Relaxed structures: Pt3Sn(111) on MoN(10−11) (δ-MoN structure)

The metal film is strained to fit the substrate, and the learned potential PET-MAD placed it. DFT then relaxed the substrate's upper half and the film's two nearest planes, with the rest of the film rigid.

The interface (72 Mo, 72 N, 60 Pt and 20 Sn atoms), relaxed in r2SCAN+rVV10:
224
Lattice="-2.0401 5.3475 0 -22.0446 -5.3475 0 0 0 30.4001" pbc="T T F"
N -18.041 -3.822 5.521
N -19.047 -1.142 5.5
N -11.019 -1.142 5.5
N -12.053 1.526 5.521
N -4.025 1.526 5.521
N -5.031 4.206 5.5
Mo -15.957 -3.026 5.948
Mo -9.969 2.321 5.948
Mo -1.941 2.321 5.948
N -20.982 -4.945 6.04
Mo -19.873 -2.978 5.959
N -22.014 -2.271 6.035
N -13.986 -2.271 6.035
Mo -16.994 -0.358 5.964
Mo -8.965 -0.358 5.964
Mo -20.888 -0.323 5.96
Mo -12.859 -0.323 5.96
Mo -4.831 -0.323 5.96
N -14.994 0.403 6.04
N -6.966 0.403 6.04
Mo -13.884 2.369 5.959
Mo -5.856 2.369 5.959
N -7.997 3.076 6.035
Mo -2.977 4.99 5.964
N -17.017 -1.918 7.401
N -8.989 -1.918 7.401
N -18.054 0.79 7.403
N -10.025 0.79 7.403
N -1.997 0.79 7.403
N -3 3.429 7.401
Mo -22.046 -3.837 7.502
Mo -23.078 -1.127 7.509
Mo -15.05 -1.127 7.509
Mo -7.021 -1.127 7.509
Mo -16.058 1.51 7.502
Mo -8.029 1.51 7.502
Mo -18.065 -3.823 7.6
Mo -19.089 -1.164 7.583
Mo -11.061 -1.164 7.583
Mo -12.077 1.525 7.6
Mo -4.049 1.525 7.6
Mo -5.073 4.184 7.583
N -20.023 -3.05 8.037
N -21.04 -0.368 8.037
N -13.011 -0.368 8.037
N -4.983 -0.368 8.037
N -14.035 2.297 8.037
N -6.006 2.297 8.037
N -22.822 -2.587 9.15
N -14.793 -2.587 9.15
N -8.805 2.761 9.15
N -21.898 -5.287 9.165
N -15.91 0.061 9.165
N -7.881 0.061 9.165
Mo -19.836 -4.519 9.644
Mo -16.8 -1.941 9.602
Mo -8.772 -1.941 9.602
Mo -13.848 0.828 9.644
Mo -5.819 0.828 9.644
Mo -17.904 0.952 9.602
Mo -9.876 0.952 9.602
Mo -1.848 0.952 9.602
Mo -2.784 3.406 9.602
Mo -20.815 -1.815 9.653
Mo -12.786 -1.815 9.653
Mo -6.798 3.532 9.653
N -18.793 -1.044 9.768
N -10.764 -1.044 9.768
N -4.776 4.303 9.768
N -17.898 -3.765 9.885
N -11.91 1.582 9.885
N -3.882 1.582 9.885
N -20.9 -3.381 11.125
N -21.963 -0.746 11.134
N -13.945 -0.73 11.127
N -5.909 -0.742 11.123
N -14.918 1.984 11.139
N -6.883 1.968 11.14
Mo -21.969 -5.274 11.309
Mo -22.928 -2.722 11.331
Mo -14.901 -2.686 11.309
Mo -18.949 -2.561 11.296
Mo -10.926 -2.551 11.309
Mo -19.927 -0.024 11.302
Mo -11.918 -0.016 11.299
Mo -3.875 -0.031 11.322
Mo -15.987 0.112 11.291
Mo -7.958 0.098 11.3
Mo -8.913 2.637 11.318
Mo -4.928 2.78 11.332
N -8.855 -1.855 11.747
N -16.878 -1.839 11.755
N -17.967 0.818 11.767
N -9.943 0.804 11.759
N -1.897 0.78 11.797
N -2.849 3.473 11.789
N -18.7 -4.09 12.846
N -19.763 -1.432 12.912
N -11.784 -1.397 12.921
N -4.693 1.236 12.896
N -12.762 1.287 12.856
N -5.756 3.894 12.961
Mo -20.648 -3.373 13.332
Mo -21.731 -0.593 13.311
Mo -5.697 -0.627 13.349
Mo -13.747 -0.545 13.334
Mo -6.683 1.932 13.344
Mo -14.726 2.022 13.322
Mo -16.671 -3.287 13.426
Mo -17.7 -0.628 13.411
Mo -9.714 -0.629 13.399
Mo -10.729 2.032 13.418
N -21.707 -5.262 13.546
N -14.724 -2.486 13.532
N -7.74 0.084 13.513
N -15.776 0.178 13.522
Mo -2.625 1.998 13.502
N -8.722 2.733 13.532
Mo -3.652 4.68 13.49
N -22.691 -2.586 13.554
N -17.793 -2.192 14.722
N -9.825 -2.183 14.709
N -10.85 0.475 14.733
N -2.758 0.414 14.807
N -18.793 0.473 14.755
N -3.743 3.098 14.88
Mo -18.789 -4.189 14.995
Mo -19.85 -1.479 14.992
Mo -7.846 -1.491 14.995
Mo -15.81 -1.417 15.024
Mo -11.91 -1.447 15.007
Mo -16.835 1.301 15.01
Mo -12.966 1.305 15.035
Mo -4.906 1.092 15.066
Mo -8.857 1.198 15.058
Mo -0.65 1.244 15.088
Mo -5.951 3.837 15.07
Mo -1.638 3.897 15.1
N -20.657 -3.355 15.386
N -5.791 -0.739 15.401
N -13.767 -0.54 15.45
N -6.752 1.95 15.447
N -14.836 2.097 15.425
N -21.668 -0.675 15.458
Pt -2.582 0.276 16.946
Sn -3.564 3.087 17.247
Pt -9.136 -0.753 17.292
Pt -10.075 2.081 17.309
Pt -15.919 -2.294 17.42
Pt -13.307 -2.87 17.482
Pt -7.504 1.42 17.516
Pt -1.101 2.406 17.507
Pt -2.049 5.183 17.545
Pt -17.771 -4.156 17.596
Pt -18.737 -1.471 17.597
Pt -21.425 -0.877 17.623
Pt -14.203 -0.224 17.593
Pt -12.684 2.291 17.613
Sn -20.388 -3.493 17.696
Sn -6.504 -1.147 17.725
Sn -16.947 0.376 17.676
Sn -11.625 -0.282 17.913
Pt -4.902 0.995 17.962
Pt -6.02 3.57 17.953
Sn -8.865 0.808 19.767
Sn -14.072 1.85 19.932
Sn -17.272 -2.455 19.967
Sn -22.52 -1.343 19.99
Pt -21.519 -3.931 20.123
Pt -14.577 -2.935 20.058
Pt -7.892 -1.754 20.064
Pt -15.744 -0.309 20.085
Sn -3.603 -0.214 20.115
Pt -18.321 0.349 20.062
Pt -2.104 1.922 20.147
Pt -18.926 -4.566 20.206
Pt -19.847 -1.834 20.204
Pt -10.508 -1.331 20.181
Pt -13.131 -0.697 20.205
Pt -11.388 1.391 20.183
Pt -7.373 2.939 20.234
Pt -3.026 4.592 20.179
Pt -6.246 0.329 20.25
Pt -4.701 2.523 20.262
Pt -16.108 -3.433 22.562
Pt -18.721 -2.898 22.562
Pt -21.333 -2.364 22.562
Pt -11.904 -1.829 22.562
Sn -14.516 -1.294 22.562
Pt -17.129 -0.759 22.562
Pt -5.086 -0.759 22.562
Sn -19.741 -0.224 22.562
Pt -7.699 -0.225 22.562
Pt -22.353 0.31 22.562
Pt -10.311 0.31 22.562
Pt -12.924 0.845 22.562
Sn -0.881 0.845 22.562
Pt -15.536 1.38 22.562
Pt -3.494 1.38 22.562
Sn -6.106 1.915 22.562
Pt -8.719 2.449 22.562
Sn -11.331 2.984 22.562
Pt -1.901 3.519 22.562
Pt -4.514 4.053 22.562
Pt -17.51 -3.968 24.877
Sn -20.123 -3.433 24.877
Pt -22.735 -2.898 24.877
Pt -13.305 -2.364 24.877
Pt -15.918 -1.829 24.877
Pt -18.53 -1.294 24.877
Sn -6.488 -1.294 24.877
Pt -21.143 -0.759 24.877
Pt -9.1 -0.759 24.877
Pt -23.755 -0.225 24.877
Sn -11.713 -0.225 24.877
Pt -14.325 0.31 24.877
Pt -2.283 0.31 24.877
Sn -16.938 0.845 24.877
Pt -4.895 0.845 24.877
Pt -7.508 1.38 24.877
Pt -10.12 1.914 24.877
Pt -12.733 2.449 24.877
Sn -3.303 2.984 24.877
Pt -5.915 3.519 24.877

The strained film alone (60 Pt and 20 Sn atoms), relaxed in r2SCAN+rVV10:
80
Lattice="-2.0401 5.3475 0 -22.0446 -5.3475 0 0 0 30.4001" pbc="T T F"
Sn -3.382 2.942 16.701
Pt -2.364 0.263 16.833
Sn -20.304 -3.52 17.37
Sn -6.453 -1.289 17.49
Sn -11.74 -0.247 17.49
Sn -17.041 0.784 17.467
Pt -17.685 -4.065 17.745
Pt -16.037 -1.903 17.721
Pt -18.709 -1.369 17.747
Pt -21.375 -0.868 17.706
Pt -4.798 0.893 17.733
Pt -0.962 2.321 17.711
Pt -5.811 3.533 17.736
Pt -1.982 5.006 17.708
Pt -13.372 -2.41 17.759
Pt -9.086 -0.753 17.809
Pt -14.4 0.259 17.767
Pt -10.09 1.907 17.808
Pt -12.751 2.421 17.775
Pt -7.441 1.392 17.853
Pt -21.457 -3.945 19.898
Sn -3.558 -0.182 19.85
Sn -17.312 -2.368 19.992
Sn -22.524 -1.289 20.029
Sn -14.117 1.913 20.025
Pt -13.065 -0.747 20.11
Pt -18.298 0.321 20.065
Sn -8.848 0.858 20.093
Pt -18.888 -4.509 20.236
Pt -14.686 -2.885 20.22
Pt -19.914 -1.815 20.237
Pt -7.818 -1.807 20.167
Pt -10.458 -1.293 20.202
Pt -15.699 -0.235 20.221
Pt -6.19 0.319 20.195
Pt -11.48 1.395 20.205
Pt -2.03 1.929 20.245
Pt -4.624 2.476 20.166
Pt -7.231 3.028 20.194
Pt -3.056 4.615 20.245
Pt -16.108 -3.433 22.562
Pt -18.721 -2.898 22.562
Pt -21.333 -2.364 22.562
Pt -11.904 -1.829 22.562
Sn -14.516 -1.294 22.562
Pt -17.129 -0.759 22.562
Pt -5.086 -0.759 22.562
Sn -19.741 -0.224 22.562
Pt -7.699 -0.225 22.562
Pt -22.353 0.31 22.562
Pt -10.311 0.31 22.562
Pt -12.924 0.845 22.562
Sn -0.881 0.845 22.562
Pt -15.536 1.38 22.562
Pt -3.494 1.38 22.562
Sn -6.106 1.915 22.562
Pt -8.719 2.449 22.562
Sn -11.331 2.984 22.562
Pt -1.901 3.519 22.562
Pt -4.514 4.053 22.562
Pt -17.51 -3.968 24.877
Sn -20.123 -3.433 24.877
Pt -22.735 -2.898 24.877
Pt -13.305 -2.364 24.877
Pt -15.918 -1.829 24.877
Pt -18.53 -1.294 24.877
Sn -6.488 -1.294 24.877
Pt -21.143 -0.759 24.877
Pt -9.1 -0.759 24.877
Pt -23.755 -0.225 24.877
Sn -11.713 -0.225 24.877
Pt -14.325 0.31 24.877
Pt -2.283 0.31 24.877
Sn -16.938 0.845 24.877
Pt -4.895 0.845 24.877
Pt -7.508 1.38 24.877
Pt -10.12 1.914 24.877
Pt -12.733 2.449 24.877
Sn -3.303 2.984 24.877
Pt -5.915 3.519 24.877

The substrate's slab alone (72 Mo and 72 N atoms), relaxed in r2SCAN+rVV10:
144
Lattice="-2.0401 5.3475 0 -22.0446 -5.3475 0 0 0 30.4001" pbc="T T F"
N -18.041 -3.822 5.521
N -19.047 -1.142 5.5
N -11.019 -1.142 5.5
N -12.053 1.526 5.521
N -4.025 1.526 5.521
N -5.031 4.206 5.5
Mo -15.957 -3.026 5.948
Mo -9.969 2.321 5.948
Mo -1.941 2.321 5.948
N -20.982 -4.945 6.04
Mo -19.873 -2.978 5.959
N -22.014 -2.271 6.035
N -13.986 -2.271 6.035
Mo -16.994 -0.358 5.964
Mo -8.965 -0.358 5.964
Mo -20.888 -0.323 5.96
Mo -12.859 -0.323 5.96
Mo -4.831 -0.323 5.96
N -14.994 0.403 6.04
N -6.966 0.403 6.04
Mo -13.884 2.369 5.959
Mo -5.856 2.369 5.959
N -7.997 3.076 6.035
Mo -2.977 4.99 5.964
N -17.017 -1.918 7.401
N -8.989 -1.918 7.401
N -18.054 0.79 7.403
N -10.025 0.79 7.403
N -1.997 0.79 7.403
N -3 3.429 7.401
Mo -22.046 -3.837 7.502
Mo -23.078 -1.127 7.509
Mo -15.05 -1.127 7.509
Mo -7.021 -1.127 7.509
Mo -16.058 1.51 7.502
Mo -8.029 1.51 7.502
Mo -18.065 -3.823 7.6
Mo -19.089 -1.164 7.582
Mo -11.061 -1.164 7.582
Mo -12.077 1.525 7.6
Mo -4.049 1.525 7.6
Mo -5.073 4.184 7.582
N -20.023 -3.05 8.037
N -21.04 -0.368 8.037
N -13.011 -0.368 8.037
N -4.983 -0.368 8.037
N -14.035 2.297 8.037
N -6.006 2.297 8.037
N -22.822 -2.587 9.15
N -14.793 -2.587 9.15
N -8.805 2.761 9.15
N -21.898 -5.287 9.165
N -15.91 0.061 9.165
N -7.881 0.061 9.165
Mo -19.836 -4.519 9.644
Mo -16.8 -1.941 9.602
Mo -8.772 -1.941 9.602
Mo -13.848 0.828 9.644
Mo -5.819 0.828 9.644
Mo -17.904 0.952 9.602
Mo -9.876 0.952 9.602
Mo -1.848 0.952 9.602
Mo -2.784 3.406 9.602
Mo -20.815 -1.815 9.653
Mo -12.786 -1.815 9.653
Mo -6.798 3.532 9.653
N -18.793 -1.044 9.768
N -10.764 -1.044 9.768
N -4.776 4.303 9.768
N -17.898 -3.765 9.885
N -11.91 1.582 9.885
N -3.882 1.582 9.885
N -20.903 -3.374 11.138
N -21.966 -0.739 11.131
N -13.938 -0.739 11.131
N -5.91 -0.739 11.131
N -14.915 1.973 11.138
N -6.886 1.973 11.138
Mo -21.975 -5.256 11.299
Mo -22.937 -2.703 11.315
Mo -14.908 -2.703 11.315
Mo -18.941 -2.55 11.314
Mo -10.913 -2.55 11.314
Mo -19.926 -0.024 11.309
Mo -11.897 -0.024 11.309
Mo -3.869 -0.024 11.309
Mo -15.986 0.092 11.299
Mo -7.958 0.091 11.299
Mo -8.92 2.645 11.315
Mo -4.924 2.797 11.314
N -16.875 -1.857 11.768
N -8.847 -1.857 11.768
N -17.962 0.804 11.78
N -9.934 0.804 11.78
N -1.905 0.804 11.78
N -2.859 3.491 11.768
N -18.718 -4.082 12.884
N -19.765 -1.419 12.942
N -11.737 -1.419 12.942
N -12.73 1.266 12.884
N -4.702 1.266 12.884
N -5.749 3.929 12.942
Mo -20.674 -3.339 13.354
Mo -17.728 -0.651 13.428
Mo -9.7 -0.651 13.428
Mo -21.725 -0.593 13.35
Mo -13.697 -0.593 13.35
Mo -5.669 -0.593 13.35
Mo -14.685 2.009 13.354
Mo -6.657 2.009 13.354
Mo -3.712 4.696 13.428
N -21.745 -5.228 13.521
Mo -16.704 -3.313 13.452
N -22.739 -2.567 13.526
N -14.711 -2.567 13.526
N -15.756 0.119 13.521
N -7.728 0.119 13.521
Mo -10.716 2.034 13.452
Mo -2.688 2.034 13.452
N -8.722 2.78 13.526
N -17.772 -2.186 14.896
N -9.744 -2.186 14.896
N -18.787 0.477 14.902
N -10.759 0.477 14.902
N -2.731 0.477 14.902
N -3.756 3.162 14.896
Mo -18.894 -4.16 14.986
Mo -19.915 -1.473 14.986
Mo -11.886 -1.473 14.986
Mo -15.778 -1.439 14.967
Mo -7.75 -1.439 14.967
Mo -16.805 1.247 14.98
Mo -12.906 1.188 14.986
Mo -8.777 1.247 14.98
Mo -4.878 1.188 14.986
Mo -0.749 1.247 14.98
Mo -5.898 3.874 14.986
Mo -1.762 3.909 14.967
N -20.726 -3.325 15.435
N -21.758 -0.647 15.433
N -13.729 -0.647 15.433
N -5.701 -0.647 15.433
N -14.738 2.022 15.435
N -6.71 2.022 15.435

The strained film alone (60 Pt and 20 Sn atoms), relaxed in r2SCAN+rVV10:
80
Lattice="-2.0401 5.3475 0 -22.0446 -5.3475 0 0 0 30.4001" pbc="T T F"
Sn -19.537 -3.667 16.962
Sn -11.127 -0.459 16.963
Sn -16.352 0.611 16.962
Sn -2.717 2.75 16.963
Sn -7.942 3.819 16.962
Pt -22.065 -3.054 17.492
Pt -12.865 -2.576 17.461
Pt -15.428 -1.871 17.471
Pt -18.09 -1.507 17.461
Pt -8.43 -0.915 17.492
Pt -20.653 -0.801 17.471
Pt -23.315 -0.437 17.461
Pt -13.655 0.155 17.492
Pt -1.793 0.268 17.471
Pt -4.456 0.632 17.461
Pt -18.88 1.224 17.492
Pt -7.018 1.338 17.471
Pt -9.681 1.702 17.461
Pt -12.243 2.407 17.471
Pt -5.245 3.363 17.492
Sn -16.87 -2.475 19.741
Sn -22.095 -1.405 19.741
Sn -3.235 -0.336 19.741
Sn -8.46 0.734 19.741
Sn -13.685 1.803 19.741
Pt -21.035 -4.175 19.84
Pt -14.299 -3.07 19.846
Pt -19.524 -2.001 19.846
Pt -9.995 -1.406 19.85
Pt -12.625 -0.967 19.84
Pt -15.22 -0.337 19.85
Pt -17.85 0.103 19.84
Pt -5.889 0.138 19.846
Pt -20.445 0.733 19.85
Pt -11.114 1.208 19.846
Pt -1.586 1.802 19.85
Pt -4.216 2.242 19.84
Pt -6.811 2.872 19.85
Pt -9.44 3.311 19.84
Pt -2.704 4.416 19.846
Pt -15.671 -3.627 22.227
Pt -18.284 -3.092 22.227
Pt -20.896 -2.558 22.227
Pt -11.466 -2.023 22.227
Sn -14.079 -1.488 22.227
Pt -16.691 -0.953 22.227
Pt -4.649 -0.953 22.227
Sn -19.304 -0.419 22.227
Pt -7.262 -0.419 22.227
Pt -21.916 0.116 22.227
Pt -9.874 0.116 22.227
Pt -12.486 0.651 22.227
Sn -0.444 0.651 22.227
Pt -15.099 1.186 22.227
Pt -3.057 1.186 22.227
Sn -5.669 1.72 22.227
Pt -8.282 2.255 22.227
Sn -10.894 2.79 22.227
Pt -1.464 3.325 22.227
Pt -4.077 3.859 22.227
Sn -19.685 -3.627 24.542
Pt -22.298 -3.092 24.542
Pt -12.868 -2.558 24.542
Pt -15.48 -2.023 24.542
Pt -18.093 -1.488 24.542
Pt -20.705 -0.953 24.542
Pt -8.663 -0.953 24.542
Pt -23.318 -0.419 24.542
Sn -11.276 -0.419 24.542
Pt -13.888 0.116 24.542
Pt -1.846 0.116 24.542
Sn -16.501 0.651 24.542
Pt -4.458 0.651 24.542
Pt -19.113 1.186 24.542
Pt -7.071 1.186 24.542
Pt -9.683 1.72 24.542
Pt -12.296 2.255 24.542
Sn -2.866 2.79 24.542
Pt -5.478 3.325 24.542
Sn -8.091 3.859 24.542
